Relaxed crystal structures

Ca3H4Br2 (I4/mmm), relaxed in r2SCAN+rVV10:
{"group": "I4/mmm", "cell": {"a": 3.828, "c": 21.1}, "sites": [["Ca", "2a", 0, 0, 0], ["Ca", "4e", 0, 0, 0.3747], ["H", "8g", 0, 0.5, 0.063], ["Br", "4e", 0, 0, 0.1865]]}

Ba2H3Br (P-3m1), relaxed in r2SCAN+rVV10:
{"group": "P-3m1", "cell": {"a": 4.433, "c": 7.535}, "sites": [["Ba", "2d", "1/3", "2/3", 0.3022], ["H", "2d", "1/3", "2/3", 0.654], ["H", "1b", 0, 0, 0.5], ["Br", "1a", 0, 0, 0]]}

MgHBr (R-3m), relaxed in r2SCAN:
{"group": "R-3m", "cell": {"a": 3.781, "c": 27.14}, "sites": [["Mg", "6c", 0, 0, 0.3797], ["H", "6c", 0, 0, 0.3109], ["Br", "6c", 0, 0, 0.1012]]}

CaHBr (R-3m), relaxed in r2SCAN+rVV10:
{"group": "R-3m", "cell": {"a": 4.039, "c": 28.555}, "sites": [["Ca", "6c", 0, 0, 0.3873], ["H", "6c", 0, 0, 0.3071], ["Br", "6c", 0, 0, 0.1111]]}

Ba2H2BrF (P3m1), relaxed in r2SCAN+rVV10:
{"group": "P3m1", "cell": {"a": 4.45, "c": 7.56}, "sites": [["Ba", "1b", "1/3", "2/3", 0.302], ["Ba", "1c", "2/3", "1/3", 0.6965], ["F", "1b", "1/3", "2/3", 0.6587], ["H", "1c", "2/3", "1/3", 0.3479], ["H", "1a", 0, 0, 0.4878], ["Br", "1a", 0, 0, -0.0003]]}
